Relaxed crystal structures

NaGaSe2 (I4/mcm), relaxed in r2SCAN+rVV10:
{"group": "I4/mcm", "cell": {"a": 7.543, "c": 6.357}, "sites": [["Na", "4a", 0, 0, 0.25], ["Ga", "4b", 0, 0.5, 0.25], ["Se", "8h", 0.1721, 0.6721, 0]]}

SrGa2Se4 (Cccm), relaxed in r2SCAN+rVV10:
{"group": "Cccm", "cell": {"a": 6.261, "b": 10.871, "c": 10.92}, "sites": [["Sr", "4a", 0, 0, 0.25], ["Ga", "8l", 0.0012, 0.2605, 0], ["Se", "8k", 0.25, 0.25, 0.1693], ["Se", "8l", 0.7648, 0.0811, 0]]}

BaGa4Se7 (Pmn21), relaxed in r2SCAN+rVV10:
{"group": "Pmn2_1", "cell": {"a": 15.387, "b": 6.509, "c": 6.216}, "sites": [["Ba", "2a", 0, 0.3434, 0], ["Ga", "4b", 0.2487, 0.3151, 0.3819], ["Ga", "4b", 0.1204, 0.8303, 0.3652], ["Se", "2a", 0, 0.6316, 0.4895], ["Se", "4b", 0.2423, 0.3224, 0.9859], ["Se", "4b", 0.1128, 0.8106, -0.0193], ["Se", "4b", 0.3881, 0.8208, -0.0198]]}

GaSe (C2/m), relaxed in r2SCAN+rVV10:
{"group": "C2/m", "cell": {"a": 16.602, "b": 3.757, "c": 9.817, "beta": 104.74}, "sites": [["Ga", "4i", 0.0665, 0, 0.0876], ["Ga", "4i", 0.7461, 0, 0.301], ["Ga", "4i", 0.6377, 0, 0.4245], ["Se", "4i", 0.6576, 0, 0.0582], ["Se", "4i", 0.0441, 0, 0.3295], ["Se", "4i", 0.3438, 0, 0.3202]]}

Ga3Se2S (Cmcm), relaxed in r2SCAN+rVV10:
{"group": "Cmcm", "cell": {"a": 11.082, "b": 6.4, "c": 15.978}, "sites": [["Ga", "8f", 0, 0.3445, 0.1739], ["Ga", "16h", 0.1622, 0.831, 0.1738], ["S", "8f", 0, 0.6687, 0.1068], ["Se", "16h", 0.3335, 0.6689, 0.1013]]}

GaSe (P-62c), relaxed in r2SCAN+rVV10:
{"group": "P-62c", "cell": {"a": 9.923, "c": 16.662}, "sites": [["Ga", "4f", "1/3", "2/3", 0.177], ["Ga", "12i", 0.7599, 0.8094, 0.1772], ["Ga", "12i", 0.6175, 0.0958, 0.1769], ["Se", "4f", "1/3", "2/3", 0.6061], ["Se", "12i", 0.0962, 0.4769, 0.1065], ["Se", "12i", 0.9505, 0.7608, 0.1087]]}

InGa5Se4S2 (Cm), relaxed in r2SCAN+rVV10:
{"group": "Cm", "cell": {"a": 16.537, "b": 3.74, "c": 9.729, "beta": 102.32}, "sites": [["In", "2a", 0.0752, 0, 0.0971], ["Ga", "2a", 0.7534, 0, 0.3089], ["Ga", "2a", 0.6475, 0, 0.4464], ["S", "2a", 0.6756, 0, 0.0796], ["Se", "2a", 0.0533, 0, 0.3627], ["Se", "2a", 0.3515, 0, 0.3223], ["Ga", "2a", 0.9351, 0, 0.9126], ["Ga", "2a", 0.2645, 0, 0.7141], ["Ga", "2a", 0.37, 0, 0.5775], ["S", "2a", 0.3514, 0, 0.9386], ["Se", "2a", 0.9626, 0, 0.6713], ["Se", "2a", 0.6678, 0, 0.7041]]}
